Relaxed surfaces of Ge4As2Te7 (R-3m)

Miller indices refer to the conventional cell with roughly a = 4.2 Å, c = 71.6 Å. A slab's termination, or an adsorbate's site, needn't be the most stable one. Unless it was free, the lattice is the bulk crystal's, which may come from another functional.

A (0001) slab (2 As, 4 Ge and 7 Te atoms), relaxed in RPBE with the first 10 atoms held:
13
Lattice="4.1423 0 0 -2.0711 3.5873 0 0 0 35.1058" pbc="T T F"
Te 0 0 5.8
As 0 2.392 7.344
Te 2.071 1.196 9.276
Ge 0 0 11.002
Te 0 2.392 12.787
Ge 2.071 1.196 14.539
Te 0 0 16.303
Ge 0 2.392 18.067
Te 2.071 1.196 19.818
Ge 0 0 21.604
Te 0 2.392 23.356
As 2.071 1.196 25.281
Te 0 0 26.823

A (0001) slab with N added as an adsorbate (6 As, 12 Ge, 1 N and 21 Te atoms), relaxed in RPBE with the first 30 atoms held:
40
Lattice="0 7.1746 0 -6.2134 3.5873 0 0 0 35.1058" pbc="T T F"
Te 0 0 5.8
Te -2.071 3.587 5.8
Te -4.142 7.175 5.8
As -4.142 2.392 7.344
As 0 2.392 7.344
As -2.071 5.979 7.344
Te -2.071 1.196 9.276
Te -4.142 4.783 9.276
Te 0 4.783 9.276
Ge 0 0 11.002
Ge -2.071 3.587 11.002
Ge -4.142 7.175 11.002
Te -4.142 2.392 12.787
Te 0 2.392 12.787
Te -2.071 5.979 12.787
Ge -2.071 1.196 14.539
Ge -4.142 4.783 14.539
Ge 0 4.783 14.539
Te 0 0 16.303
Te -2.071 3.587 16.303
Te -4.142 7.175 16.303
Ge -4.142 2.392 18.067
Ge 0 2.392 18.067
Ge -2.071 5.979 18.067
Te -2.071 1.196 19.818
Te -4.142 4.783 19.818
Te 0 4.783 19.818
Ge 0 0 21.604
Ge -2.071 3.587 21.604
Ge -4.142 7.175 21.604
Te -0.001 2.39 23.292
Te -2.057 5.979 23.281
Te -4.161 9.561 23.294
As -2.055 1.306 25.241
As -4.131 4.89 25.239
As -6.159 8.472 25.88
Te -2.268 3.488 26.862
Te -3.924 7.065 26.874
Te -6.204 4.318 27.139
N -6.117 9.517 27.34

A (0001) slab with N added as an adsorbate (6 As, 12 Ge, 1 N and 21 Te atoms), relaxed in RPBE with the first 30 atoms held:
40
Lattice="0 7.1746 0 -6.2134 3.5873 0 0 0 35.1058" pbc="T T F"
Te 0 0 5.8
Te -2.071 3.587 5.8
Te -4.142 7.175 5.8
As -4.142 2.392 7.344
As 0 2.392 7.344
As -2.071 5.979 7.344
Te -2.071 1.196 9.276
Te -4.142 4.783 9.276
Te 0 4.783 9.276
Ge 0 0 11.002
Ge -2.071 3.587 11.002
Ge -4.142 7.175 11.002
Te -4.142 2.392 12.787
Te 0 2.392 12.787
Te -2.071 5.979 12.787
Ge -2.071 1.196 14.539
Ge -4.142 4.783 14.539
Ge 0 4.783 14.539
Te 0 0 16.303
Te -2.071 3.587 16.303
Te -4.142 7.175 16.303
Ge -4.142 2.392 18.067
Ge 0 2.392 18.067
Ge -2.071 5.979 18.067
Te -2.071 1.196 19.818
Te -4.142 4.783 19.818
Te 0 4.783 19.818
Ge 0 0 21.604
Ge -2.071 3.587 21.604
Ge -4.142 7.175 21.604
Te -4.144 2.393 23.139
Te 0 2.39 23.141
Te -2.07 5.979 23.141
N -3.669 9.253 27.796
As -3.668 3.882 28.513
As -5.23 8.351 28.512
As -2.106 8.351 28.514
Te -1.588 3.28 30.134
Te -3.669 6.851 30.134
Te -5.748 10.454 30.134

A (0001) slab (6 As, 12 Ge and 21 Te atoms), relaxed in RPBE with the first 30 atoms held:
39
Lattice="0 7.1746 0 -6.2134 3.5873 0 0 0 35.1058" pbc="T T F"
Te 0 0 5.8
Te -2.071 3.587 5.8
Te -4.142 7.175 5.8
As -4.142 2.392 7.344
As 0 2.392 7.344
As -2.071 5.979 7.344
Te -2.071 1.196 9.276
Te -4.142 4.783 9.276
Te 0 4.783 9.276
Ge 0 0 11.002
Ge -2.071 3.587 11.002
Ge -4.142 7.175 11.002
Te -4.142 2.392 12.787
Te 0 2.392 12.787
Te -2.071 5.979 12.787
Ge -2.071 1.196 14.539
Ge -4.142 4.783 14.539
Ge 0 4.783 14.539
Te 0 0 16.303
Te -2.071 3.587 16.303
Te -4.142 7.175 16.303
Ge -4.142 2.392 18.067
Ge 0 2.392 18.067
Ge -2.071 5.979 18.067
Te -2.071 1.196 19.818
Te -4.142 4.783 19.818
Te 0 4.783 19.818
Ge 0 0 21.604
Ge -2.071 3.587 21.604
Ge -4.142 7.175 21.604
Te -4.141 2.392 23.39
Te -0.004 2.393 23.396
Te -2.071 5.984 23.393
As -4.142 4.78 25.294
As -6.212 8.366 25.298
As -2.071 8.365 25.279
Te -6.21 3.586 26.842
Te -2.072 3.585 26.842
Te -4.142 7.171 26.844

A (0001) slab with O added as an adsorbate (6 As, 12 Ge, 1 O and 21 Te atoms), relaxed in RPBE with the first 30 atoms held:
40
Lattice="0 7.1746 0 -6.2134 3.5873 0 0 0 35.1058" pbc="T T F"
Te 0 0 5.8
Te -2.071 3.587 5.8
Te -4.142 7.175 5.8
As -4.142 2.392 7.344
As 0 2.392 7.344
As -2.071 5.979 7.344
Te -2.071 1.196 9.276
Te -4.142 4.783 9.276
Te 0 4.783 9.276
Ge 0 0 11.002
Ge -2.071 3.587 11.002
Ge -4.142 7.175 11.002
Te -4.142 2.392 12.787
Te 0 2.392 12.787
Te -2.071 5.979 12.787
Ge -2.071 1.196 14.539
Ge -4.142 4.783 14.539
Ge 0 4.783 14.539
Te 0 0 16.303
Te -2.071 3.587 16.303
Te -4.142 7.175 16.303
Ge -4.142 2.392 18.067
Ge 0 2.392 18.067
Ge -2.071 5.979 18.067
Te -2.071 1.196 19.818
Te -4.142 4.783 19.818
Te 0 4.783 19.818
Ge 0 0 21.604
Ge -2.071 3.587 21.604
Ge -4.142 7.175 21.604
Te -4.134 2.387 23.205
Te -0.01 2.385 23.202
Te -2.07 5.99 23.205
As -4.14 4.788 25.518
As -0.001 4.785 25.518
Te -5.661 3.269 27.184
Te -2.073 4.235 27.191
Te -4.722 6.843 27.196
As -2.096 8.361 27.526
O -2.082 8.363 29.172

A (0001) slab with O added as an adsorbate (6 As, 12 Ge, 1 O and 21 Te atoms), relaxed in RPBE with the first 30 atoms held:
40
Lattice="0 7.1746 0 -6.2134 3.5873 0 0 0 35.1058" pbc="T T F"
Te 0 0 5.8
Te -2.071 3.587 5.8
Te -4.142 7.175 5.8
As -4.142 2.392 7.344
As 0 2.392 7.344
As -2.071 5.979 7.344
Te -2.071 1.196 9.276
Te -4.142 4.783 9.276
Te 0 4.783 9.276
Ge 0 0 11.002
Ge -2.071 3.587 11.002
Ge -4.142 7.175 11.002
Te -4.142 2.392 12.787
Te 0 2.392 12.787
Te -2.071 5.979 12.787
Ge -2.071 1.196 14.539
Ge -4.142 4.783 14.539
Ge 0 4.783 14.539
Te 0 0 16.303
Te -2.071 3.587 16.303
Te -4.142 7.175 16.303
Ge -4.142 2.392 18.067
Ge 0 2.392 18.067
Ge -2.071 5.979 18.067
Te -2.071 1.196 19.818
Te -4.142 4.783 19.818
Te 0 4.783 19.818
Ge 0 0 21.604
Ge -2.071 3.587 21.604
Ge -4.142 7.175 21.604
Te 0 2.335 23.148
Te -2.011 5.975 23.241
Te -4.202 9.562 23.241
As 0 6.17 25.361
O -0.019 4.72 26.144
As -2.095 2.841 29.085
As -4.126 6.427 29.085
Te -0.004 1.949 30.461
Te -2.4 5.037 30.549
Te -3.822 8.625 30.547

A (0001) slab with O added as an adsorbate (6 As, 12 Ge, 1 O and 21 Te atoms), relaxed in RPBE with the first 30 atoms held:
40
Lattice="0 7.1746 0 -6.2134 3.5873 0 0 0 35.1058" pbc="T T F"
Te 0 0 5.8
Te -2.071 3.587 5.8
Te -4.142 7.175 5.8
As -4.142 2.392 7.344
As 0 2.392 7.344
As -2.071 5.979 7.344
Te -2.071 1.196 9.276
Te -4.142 4.783 9.276
Te 0 4.783 9.276
Ge 0 0 11.002
Ge -2.071 3.587 11.002
Ge -4.142 7.175 11.002
Te -4.142 2.392 12.787
Te 0 2.392 12.787
Te -2.071 5.979 12.787
Ge -2.071 1.196 14.539
Ge -4.142 4.783 14.539
Ge 0 4.783 14.539
Te 0 0 16.303
Te -2.071 3.587 16.303
Te -4.142 7.175 16.303
Ge -4.142 2.392 18.067
Ge 0 2.392 18.067
Ge -2.071 5.979 18.067
Te -2.071 1.196 19.818
Te -4.142 4.783 19.818
Te 0 4.783 19.818
Ge 0 0 21.604
Ge -2.071 3.587 21.604
Ge -4.142 7.175 21.604
Te -0.064 2.418 23.123
Te -4.117 2.397 23.154
Te -2.04 5.943 23.306
O -4.309 5.198 25.575
As -2.58 4.783 25.86
As -5.791 4.39 26.469
As -4.408 7.857 26.779
Te -2.21 6.701 27.782
Te -0.003 2.864 28.133
Te -4.434 2.89 28.272

A (0001) slab with CO added as an adsorbate (6 As, 1 C, 12 Ge, 1 O and 21 Te atoms), relaxed in RPBE with the first 30 atoms held:
41
Lattice="0 7.1746 0 -6.2134 3.5873 0 0 0 35.1058" pbc="T T F"
Te 0 0 5.8
Te -2.071 3.587 5.8
Te -4.142 7.175 5.8
As -4.142 2.392 7.344
As 0 2.392 7.344
As -2.071 5.979 7.344
Te -2.071 1.196 9.276
Te -4.142 4.783 9.276
Te 0 4.783 9.276
Ge 0 0 11.002
Ge -2.071 3.587 11.002
Ge -4.142 7.175 11.002
Te -4.142 2.392 12.787
Te 0 2.392 12.787
Te -2.071 5.979 12.787
Ge -2.071 1.196 14.539
Ge -4.142 4.783 14.539
Ge 0 4.783 14.539
Te 0 0 16.303
Te -2.071 3.587 16.303
Te -4.142 7.175 16.303
Ge -4.142 2.392 18.067
Ge 0 2.392 18.067
Ge -2.071 5.979 18.067
Te -2.071 1.196 19.818
Te -4.142 4.783 19.818
Te 0 4.783 19.818
Ge 0 0 21.604
Ge -2.071 3.587 21.604
Ge -4.142 7.175 21.604
Te -4.141 2.395 23.389
Te -0.001 2.392 23.388
Te -2.073 5.983 23.387
As -2.072 1.196 25.284
As -4.143 4.78 25.286
As -6.212 8.368 25.294
Te -6.213 3.589 26.838
Te -2.071 3.591 26.839
Te -4.144 7.178 26.839
C -6.156 3.645 31.488
O -5.211 3.165 31.908

A (0001) slab (2 As, 4 Ge and 7 Te atoms), relaxed in r2SCAN+rVV10 with the first 7 atoms held:
13
Lattice="4.1423 0 0 -2.0711 3.5873 0 0 0 34.8724" pbc="T T F"
Ge 0 0 12.196
Te 0 2.392 13.964
Ge 2.071 1.196 15.693
Te 0 0 17.436
Ge 0 2.392 19.18
Te 2.071 1.196 20.908
Ge 0 0 22.677
Te 0 0 7.151
As 0 2.392 8.655
Te 2.071 1.196 10.526
Te 0 2.392 24.347
As 2.071 1.196 26.218
Te 0 0 27.721

A (0001) slab (4 As, 8 Ge and 14 Te atoms), relaxed in r2SCAN+rVV10 with the first 14 atoms held:
26
Lattice="4.1423 0 0 -2.0711 3.5873 0 0 0 58.6409" pbc="T T F"
Te 0 0 17.436
Ge 0 2.392 19.18
Te 2.071 1.196 20.908
Ge 0 0 22.677
Te 0 2.392 24.373
As 2.071 1.196 26.221
Te 0 0 27.742
Te 0 2.392 30.899
As 2.071 1.196 32.419
Te 0 0 34.268
Ge 0 2.392 35.964
Te 2.071 1.196 37.733
Ge 0 0 39.461
Te 0 2.392 41.205
Te 0 0 7.128
As 0 2.392 8.629
Te 2.071 1.196 10.508
Ge 0 0 12.168
Te 0 2.392 13.975
Ge 2.071 1.196 15.675
Ge 2.071 1.196 42.966
Te 0 0 44.666
Ge 0 2.392 46.473
Te 2.071 1.196 48.133
As 0 0 50.011
Te 0 2.392 51.513

A (0001) slab with H added as an adsorbate (6 As, 12 Ge, 1 H and 21 Te atoms), relaxed in RPBE with the first 30 atoms held:
40
Lattice="0 7.1746 0 -6.2134 3.5873 0 0 0 35.1058" pbc="T T F"
Te 0 0 5.8
Te -2.071 3.587 5.8
Te -4.142 7.175 5.8
As -4.142 2.392 7.344
As 0 2.392 7.344
As -2.071 5.979 7.344
Te -2.071 1.196 9.276
Te -4.142 4.783 9.276
Te 0 4.783 9.276
Ge 0 0 11.002
Ge -2.071 3.587 11.002
Ge -4.142 7.175 11.002
Te -4.142 2.392 12.787
Te 0 2.392 12.787
Te -2.071 5.979 12.787
Ge -2.071 1.196 14.539
Ge -4.142 4.783 14.539
Ge 0 4.783 14.539
Te 0 0 16.303
Te -2.071 3.587 16.303
Te -4.142 7.175 16.303
Ge -4.142 2.392 18.067
Ge 0 2.392 18.067
Ge -2.071 5.979 18.067
Te -2.071 1.196 19.818
Te -4.142 4.783 19.818
Te 0 4.783 19.818
Ge 0 0 21.604
Ge -2.071 3.587 21.604
Ge -4.142 7.175 21.604
Te -0.007 2.397 23.279
Te -2.065 5.982 23.278
Te -4.141 9.558 23.279
As -2.073 1.197 25.214
As 0 4.781 25.214
As -4.153 4.776 26.58
Te -1.676 3.353 26.962
Te -0.409 6.938 26.967
Te -4.147 7.632 26.961
H -4.142 4.783 28.122

A (0001) slab with H added as an adsorbate (6 As, 12 Ge, 1 H and 21 Te atoms, net moment 1 μB), relaxed in RPBE with the first 30 atoms held:
40
Lattice="0 7.1746 0 -6.2134 3.5873 0 0 0 35.1058" pbc="T T F"
Te 0 0 5.8
Te -2.071 3.587 5.8
Te -4.142 7.175 5.8
As -4.142 2.392 7.344
As 0 2.392 7.344
As -2.071 5.979 7.344
Te -2.071 1.196 9.276
Te -4.142 4.783 9.276
Te 0 4.783 9.276
Ge 0 0 11.002
Ge -2.071 3.587 11.002
Ge -4.142 7.175 11.002
Te -4.142 2.392 12.787
Te 0 2.392 12.787
Te -2.071 5.979 12.787
Ge -2.071 1.196 14.539
Ge -4.142 4.783 14.539
Ge 0 4.783 14.539
Te 0 0 16.303
Te -2.071 3.587 16.303
Te -4.142 7.175 16.303
Ge -4.142 2.392 18.067
Ge 0 2.392 18.067
Ge -2.071 5.979 18.067
Te -2.071 1.196 19.818
Te -4.142 4.783 19.818
Te 0 4.783 19.818
Ge 0 0 21.604
Ge -2.071 3.587 21.604
Ge -4.142 7.175 21.604
Te -4.177 2.413 23.345
Te -6.21 5.996 23.407
Te -2.078 5.973 23.4
As -0.009 4.701 25.269
As -4.093 4.809 25.291
As -2.184 8.417 25.269
Te -2.032 3.554 26.818
Te -4.101 7.153 26.821
Te -6.025 3.492 27.062
H -4.674 2.708 27.794

A (2 1 -3 10) slab (16 As, 32 Ge and 56 Te atoms), relaxed in r2SCAN+D4 with the first 40 atoms held:
104
Lattice="10.9594 0 0 1.5656 24.1944 0 0 0 25.0617" pbc="T T F"
Te 3.131 22.675 10.533
Ge 3.914 0.278 10.651
Te 6.263 2.06 10.772
Ge 8.611 3.882 10.886
Te 10.959 5.633 11.013
As 2.348 7.533 11.112
Te 7.045 12.297 11.126
Te 4.697 9.112 11.272
As 9.394 13.875 11.286
Te 11.742 15.776 11.385
Ge 3.131 17.527 11.512
Te 5.48 19.348 11.625
Ge 7.828 21.131 11.747
Te 10.177 22.928 11.865
Ge 10.959 0.531 11.983
Te 2.348 2.313 12.104
Ge 4.697 4.135 12.218
Te 7.045 5.886 12.345
As 9.394 7.786 12.444
Te 3.131 12.55 12.458
Te 0.783 9.365 12.604
As 5.48 14.129 12.618
Te 7.828 16.029 12.717
Ge 10.177 17.78 12.844
Te 1.566 19.601 12.957
Ge 3.914 21.384 13.079
Te 6.263 23.181 13.197
Ge 7.045 0.784 13.315
Te 9.394 2.567 13.436
Ge 0.783 4.388 13.55
Te 3.131 6.139 13.677
As 5.48 8.04 13.776
Te 10.177 12.803 13.79
Te 7.828 9.618 13.936
As 1.566 14.382 13.95
Te 3.914 16.282 14.049
Ge 6.263 18.033 14.176
Te 8.611 19.855 14.289
Ge 10.959 21.637 14.411
Te 2.348 23.435 14.529
Te 7.643 11.435 7.291
Te 1.617 14.929 7.402
Te 6.299 18.624 7.484
As 9.801 12.927 7.617
Ge 3.69 16.663 7.709
Te 10.988 22.132 7.767
Ge 8.535 20.414 7.96
Te 3.179 1.379 8.122
Ge 2.384 24.026 8.253
Te 7.831 5.043 8.425
Ge 5.585 3.393 8.468
Te 3.881 11.665 8.549
Te 8.641 15.104 8.529
Te 1.617 8.558 8.74
As 6.118 13.053 8.724
Ge 11.005 16.601 8.827
As 10.375 7.139 8.872
Te 2.378 18.737 8.99
Ge 4.741 20.287 9.088
Te 7.059 22.361 9.169
Ge 9.482 23.879 9.328
Te 10.206 1.756 9.411
Ge 1.736 3.211 9.553
Te 4.01 5.271 9.661
Te 10.881 11.998 9.9
As 2.442 13.565 9.857
Ge 6.957 17.586 9.87
As 6.414 6.862 9.953
Te 8.627 8.808 10.037
Te 4.643 15.528 10.036
Ge 11.655 21.029 10.162
Te 9.372 19.161 10.26
Te 5.501 2.754 14.801
Ge 3.219 0.886 14.9
Te 10.231 6.387 15.025
Te 6.246 13.106 15.025
As 8.459 15.053 15.109
Ge 7.917 4.329 15.191
As 1.472 8.35 15.205
Te 3.992 9.917 15.162
Te 10.864 16.644 15.401
Ge 2.178 18.704 15.508
Te 4.667 20.159 15.65
Ge 6.957 22.23 15.734
Te 9.38 23.749 15.892
Ge 10.133 1.628 15.974
Te 1.537 3.178 16.071
Ge 3.869 5.313 16.235
As 4.498 14.776 16.19
As 8.756 8.861 16.338
Te 2.297 13.357 16.321
Te 6.233 6.811 16.533
Te 10.992 10.25 16.513
Te 7.042 16.872 16.637
Ge 9.288 18.522 16.594
Ge 3.096 22.083 16.808
Te 11.694 20.536 16.939
Ge 6.339 1.501 17.102
Te 5.451 23.978 17.295
Ge 11.184 5.251 17.353
As 5.072 8.988 17.445
Te 8.574 3.291 17.578
Te 2.297 6.985 17.66
Te 7.23 10.48 17.771

A (1 0 -1 10) slab (8 As, 16 Ge and 28 Te atoms), relaxed in r2SCAN+D4 with the first 18 atoms held:
52
Lattice="4.1423 0 0 0 26.6069 0 0 0 26.841" pbc="T T F"
Ge 0 22.9 11.205
Te 2.071 24.995 11.49
Ge 0 0.483 11.775
Te 2.071 2.564 12.066
Ge 0 4.681 12.339
Te 2.071 6.734 12.645
As 0 8.923 12.883
Te 0 14.176 12.917
Te 2.071 10.819 13.267
As 2.071 16.072 13.302
Te 0 18.261 13.539
Ge 2.071 20.313 13.845
Te 0 22.43 14.119
Ge 2.071 24.512 14.41
Te 0 0 14.695
Ge 2.071 2.095 14.979
Te 0 4.177 15.27
Ge 2.071 6.294 15.544
Te 0 14.532 7.107
Ge 2.071 16.342 7.332
Te 0 19.084 7.666
Ge 2.071 20.855 8.241
Te 0 23.299 8.349
Ge 2.071 25.118 8.74
Te 0 0.95 8.89
Ge 2.071 2.774 9.313
Te 0 5.152 9.521
Te 2.071 12.197 9.759
As 0 13.937 9.83
As 2.071 7.078 9.999
Te 2.071 16.45 10.089
Te 0 9.158 10.226
Ge 0 18.31 10.289
Te 2.071 20.869 11.025
Te 0 8.362 15.925
As 2.071 10.576 16.039
Te 2.071 15.752 15.968
As 0 17.677 16.202
Te 0 12.5 16.289
Te 2.071 19.728 16.844
Ge 0 22.298 16.906
Te 2.071 24.094 17.324
Ge 0 26.518 17.466
Te 2.071 1.708 17.893
Ge 0 4.091 18.025
Te 2.071 5.89 18.405
Ge 0 8.351 18.688
As 0 12.501 18.963
Te 2.071 10.107 19.131
Te 0 17.04 19.167
As 2.071 18.794 19.304
Te 2.071 14.196 19.482

A (1 0 -1 10) slab (12 As, 24 Ge and 42 Te atoms), relaxed in r2SCAN+D4 with the first 18 atoms held:
78
Lattice="4.1423 0 0 0 26.6069 0 0 0 33.2503" pbc="T T F"
Ge 2.071 24.512 14.41
Te 0 0 14.695
Ge 2.071 2.095 14.979
Te 0 4.177 15.271
Ge 2.071 6.294 15.544
Te 0 8.346 15.85
As 2.071 10.535 16.087
Te 2.071 15.788 16.122
Te 0 12.431 16.472
As 0 17.684 16.506
Te 2.071 19.873 16.744
Ge 0 21.926 17.05
Te 2.071 24.043 17.323
Ge 0 26.124 17.615
Te 2.071 1.612 17.899
Ge 0 3.707 18.184
Te 2.071 5.789 18.475
Ge 0 7.906 18.749
Te 0 14.458 7.189
Ge 2.071 16.305 7.442
Te 0 18.959 7.547
Ge 2.071 20.731 8.025
Te 0 23.302 8.193
Ge 2.071 25.085 8.681
Te 0 1.006 8.785
Ge 2.071 2.834 9.273
Te 0 5.297 9.404
Te 2.071 12.097 9.776
As 0 13.847 9.815
As 2.071 7.232 9.972
Te 0 9.339 10.178
Te 2.071 16.371 10.173
Ge 0 18.241 10.29
Te 2.071 20.712 10.789
Ge 0 22.592 10.915
Te 2.071 25.055 11.444
Ge 0 0.385 11.518
Te 2.071 2.682 12.011
Ge 0 4.676 12.108
Te 2.071 6.902 12.609
As 0 9.087 12.826
Te 0 14.061 13.087
Te 2.071 10.988 13.379
As 2.071 15.814 13.422
Te 0 18.229 13.49
Ge 2.071 20.075 13.896
Te 0 22.502 14.206
Te 2.071 9.911 19.196
As 0 12.137 19.179
Te 0 17.296 19.262
Te 2.071 14.008 19.649
As 2.071 19.194 19.718
Te 0 21.363 19.964
Ge 2.071 23.603 20.12
Te 0 25.549 20.601
Ge 2.071 1.226 21.044
Te 0 3.17 21.208
Ge 2.071 5.47 21.691
Te 0 7.407 21.824
Ge 2.071 9.679 22.157
Te 0 11.629 22.374
Te 2.071 18.853 22.439
As 2.071 13.885 22.547
Te 0 15.772 22.683
As 0 20.82 22.659
Te 2.071 22.859 23.076
Ge 0 25.357 23.366
Te 2.071 0.58 23.811
Ge 0 3.058 23.966
Te 2.071 4.858 24.438
Ge 0 7.35 24.604
Te 2.071 9.108 25.055
Ge 0 11.585 25.119
As 0 15.828 25.391
Te 2.071 13.41 25.458
Te 0 20.585 25.681
As 2.071 22.291 25.662
Te 2.071 17.479 25.927

A (1 0 -1 10) slab (12 As, 24 Ge and 42 Te atoms), relaxed in r2SCAN+D4 with the first 18 atoms held:
78
Lattice="4.1423 0 0 0 26.6069 0 0 0 33.2503" pbc="T T F"
Ge 2.071 24.512 14.41
Te 0 0 14.695
Ge 2.071 2.095 14.979
Te 0 4.177 15.271
Ge 2.071 6.294 15.544
Te 0 8.346 15.85
As 2.071 10.535 16.087
Te 2.071 15.788 16.122
Te 0 12.431 16.472
As 0 17.684 16.506
Te 2.071 19.873 16.744
Ge 0 21.926 17.05
Te 2.071 24.043 17.323
Ge 0 26.124 17.615
Te 2.071 1.612 17.899
Ge 0 3.707 18.184
Te 2.071 5.789 18.475
Ge 0 7.906 18.749
Te 0 14.416 7.196
Ge 2.071 16.266 7.426
Te 0 18.946 7.55
Ge 2.071 20.72 8.026
Te 0 23.291 8.201
Ge 2.071 25.08 8.689
Te 0 0.993 8.79
Ge 2.071 2.825 9.272
Te 0 5.292 9.404
Te 2.071 12.073 9.801
As 0 13.829 9.825
As 2.071 7.228 9.969
Te 0 9.329 10.17
Te 2.071 16.349 10.161
Ge 0 18.224 10.272
Te 2.071 20.702 10.792
Ge 0 22.589 10.916
Ge 0 0.373 11.523
Te 2.071 25.042 11.452
Te 2.071 2.673 12.013
Ge 0 4.663 12.104
Te 2.071 6.903 12.609
As 0 9.083 12.82
Te 0 14.047 13.099
Te 2.071 10.995 13.378
As 2.071 15.806 13.419
Te 0 18.223 13.504
Ge 2.071 20.075 13.882
Te 0 22.492 14.216
Te 2.071 9.924 19.201
As 0 12.123 19.183
Te 0 17.279 19.265
Te 2.071 14.017 19.666
As 2.071 19.177 19.699
Te 0 21.343 19.966
Ge 2.071 23.594 20.125
Te 0 25.536 20.611
Ge 2.071 1.223 21.048
Te 0 3.173 21.216
Ge 2.071 5.462 21.701
Te 0 7.415 21.838
Ge 2.071 9.669 22.176
Te 0 11.642 22.387
Te 2.071 18.815 22.428
As 2.071 13.876 22.521
As 0 20.773 22.649
Te 0 15.787 22.693
Te 2.071 22.817 23.115
Ge 0 25.349 23.378
Te 2.071 0.575 23.817
Ge 0 3.05 23.975
Te 2.071 4.855 24.446
Ge 0 7.347 24.62
Te 2.071 9.115 25.065
Ge 0 11.599 25.134
As 0 15.828 25.387
Te 2.071 13.419 25.481
Te 0 20.427 25.668
As 2.071 22.165 25.675
Te 2.071 17.492 25.939

A (1 1 -2 18) slab (12 As, 24 Ge and 42 Te atoms), relaxed in r2SCAN+D4 with the first 29 atoms held:
78
Lattice="7.1746 0 0 2.3915 26.8211 0 0 0 25.0996" pbc="T T F"
Te 1.196 13.188 10.628
As 4.783 0.109 10.801
Te 7.175 9.159 10.858
Ge 5.979 22.829 10.994
Te 5.979 5.213 11.132
Ge 4.783 18.77 11.209
Ge 3.587 14.72 11.429
Te 7.175 1.456 11.506
Ge 2.392 10.662 11.644
As 1.196 6.561 11.837
Te 8.37 24.332 11.78
Te 7.175 20.302 12.01
Te 5.979 16.265 12.237
Te 4.783 12.229 12.463
As 3.587 25.97 12.636
Te 3.587 8.199 12.694
Ge 2.392 21.869 12.829
Te 2.392 4.253 12.968
Ge 8.37 17.81 13.044
Te 3.587 0.497 13.341
Ge 7.175 13.761 13.264
Ge 5.979 9.702 13.48
Te 4.783 23.372 13.615
As 4.783 5.601 13.673
Te 3.587 19.342 13.845
Te 2.392 15.306 14.072
Te 1.196 11.269 14.299
Te 7.175 7.239 14.529
As 7.175 25.01 14.472
Te 7.035 11.014 7.205
As 4.833 1.838 7.396
Ge 5.918 24.781 7.42
Te 5.707 7.128 7.532
Ge 4.77 20.778 7.622
Te 6.971 3.243 7.833
Ge 3.676 16.735 7.93
Te 8.22 26.218 7.926
Ge 2.083 12.407 8.06
As 7.729 8.663 8.211
Te 6.992 22.346 8.165
Te 5.879 18.388 8.398
Te 4.777 14.372 8.712
Te 3.435 10.248 8.983
As 1.139 1.244 9.094
Te 2.31 6.059 9.37
Ge 2.417 23.806 9.379
Ge 8.351 19.71 9.59
Te 3.517 2.495 9.66
Ge 5.769 11.5 9.791
Ge 7.048 15.541 9.778
Te 4.784 25.285 9.862
As 4.608 7.28 9.997
Te 3.557 21.311 10.062
Te 2.416 17.324 10.325
Te 5.875 3.222 14.522
Ge 6.248 20.821 14.866
Te 9.493 26.424 14.97
Ge 4.966 16.842 15.135
Ge 3.796 12.971 15.303
Te 8.432 22.432 15.288
As 1.344 4.588 15.382
Ge 2.452 8.971 15.415
Te 7.256 18.367 15.608
Te 6.061 14.366 15.885
Te 4.833 10.262 16.135
As 4.174 23.688 16.271
Te 2.325 2.273 16.391
Te 3.537 5.976 16.405
Ge 2.797 19.756 16.483
As 4.564 3.565 16.833
Ge 1.68 15.772 16.757
Ge 7.635 11.864 16.934
Te 6.163 25.327 16.89
Ge 6.242 8.065 17.057
Te 5.014 21.389 17.271
Te 3.799 17.416 17.554
Te 2.615 13.391 17.775
Te 1.264 9.371 17.932
